Relaxed surfaces of Nd4Ru3OsSi4 (P-4m2)

Miller indices refer to the conventional cell with roughly a = 4.2 Å, c = 13.9 Å. A slab's termination, or an adsorbate's site, needn't be the most stable one. Unless it was free, the lattice is the bulk crystal's, which may come from another functional.

A (001) slab (4 Nd, 1 Os, 3 Ru and 4 Si atoms), relaxed in RPBE with the first 4 atoms held:
12
Lattice="4.2478 0 0 0 4.2478 0 0 0 27.116" pbc="T T F"
Si 2.124 0 11.223
Nd 0 2.124 12.272
Nd 2.124 0 14.825
Si 0 2.124 15.871
Nd 2.124 0 7.819
Si 0 2.124 8.793
Ru 0 0 9.999
Ru 2.124 2.124 10
Os 0 0 17.105
Ru 2.124 2.124 17.107
Si 2.124 0 18.321
Nd 0 2.124 19.296

A (001) slab with N added as an adsorbate (1 N, 8 Nd, 2 Os, 6 Ru and 8 Si atoms), relaxed in RPBE with the first 16 atoms held:
25
Lattice="4.2478 4.2478 0 -4.2478 4.2478 0 0 0 27.116" pbc="T T F"
Nd -2.124 4.248 6.569
Nd 2.124 4.248 6.569
Si 0 2.124 7.543
Si 0 6.372 7.543
Ru 0 0 8.749
Ru -2.124 2.124 8.75
Ru 2.124 2.124 8.75
Ru 0 4.248 8.749
Si -2.124 4.248 9.973
Si 2.124 4.248 9.973
Nd 0 2.124 11.022
Nd 0 6.372 11.022
Nd -2.124 4.248 13.575
Nd 2.124 4.248 13.575
Si 0 2.124 14.621
Si 0 6.372 14.621
Os -0.002 4.24 15.83
Ru -2.124 6.326 15.763
Os 0.002 8.488 15.83
Ru 2.124 6.335 15.87
Si -2.124 4.215 17.023
Si 2.124 4.236 17.013
Nd 0.16 2.291 18.183
Nd -0.16 6.538 18.183
N 2.124 3.563 18.651

A (001) slab with N added as an adsorbate (1 N, 8 Nd, 2 Os, 6 Ru and 8 Si atoms), relaxed in RPBE with the first 16 atoms held:
25
Lattice="4.2478 4.2478 0 -4.2478 4.2478 0 0 0 27.116" pbc="T T F"
Nd 0 2.124 6.57
Nd 0 6.372 6.57
Si -2.124 4.248 7.545
Si 2.124 4.248 7.545
Os 0 0 8.761
Ru -2.124 2.124 8.759
Ru 2.124 2.124 8.759
Os 0 4.248 8.761
Si 0 2.124 9.995
Si 0 6.372 9.995
Nd -2.124 4.248 11.041
Nd 2.124 4.248 11.041
Nd 0 2.124 13.594
Nd 0 6.372 13.594
Si -2.124 4.248 14.643
Si 2.124 4.248 14.643
Ru -0.009 4.25 15.834
Ru 4.239 4.246 15.834
Ru 2.078 6.372 15.772
Ru 2.092 2.124 15.871
Si -0.007 2.124 17.009
Si -0.033 6.372 17.023
Nd -1.951 4.081 18.18
Nd 2.297 4.415 18.18
N -0.671 2.124 18.654

A (001) slab with N added as an adsorbate (1 N, 8 Nd, 2 Os, 6 Ru and 8 Si atoms), relaxed in RPBE with the first 16 atoms held:
25
Lattice="4.2478 4.2478 0 -4.2478 4.2478 0 0 0 27.116" pbc="T T F"
Nd -2.124 4.248 6.569
Nd 2.124 4.248 6.569
Si 0 2.124 7.543
Si 0 6.372 7.543
Ru 0 0 8.749
Ru -2.124 2.124 8.75
Ru 2.124 2.124 8.75
Ru 0 4.248 8.749
Si -2.124 4.248 9.973
Si 2.124 4.248 9.973
Nd 0 2.124 11.022
Nd 0 6.372 11.022
Nd -2.124 4.248 13.575
Nd 2.124 4.248 13.575
Si 0 2.124 14.621
Si 0 6.372 14.621
Ru 2.117 2.125 15.829
Os -0.044 4.248 15.773
Ru 2.117 6.371 15.829
Os 4.215 4.248 15.865
Si -2.154 4.248 17.023
Si 2.118 4.248 17.016
Nd 0.179 2.297 18.187
Nd 0.179 6.199 18.187
N 1.495 4.248 18.673
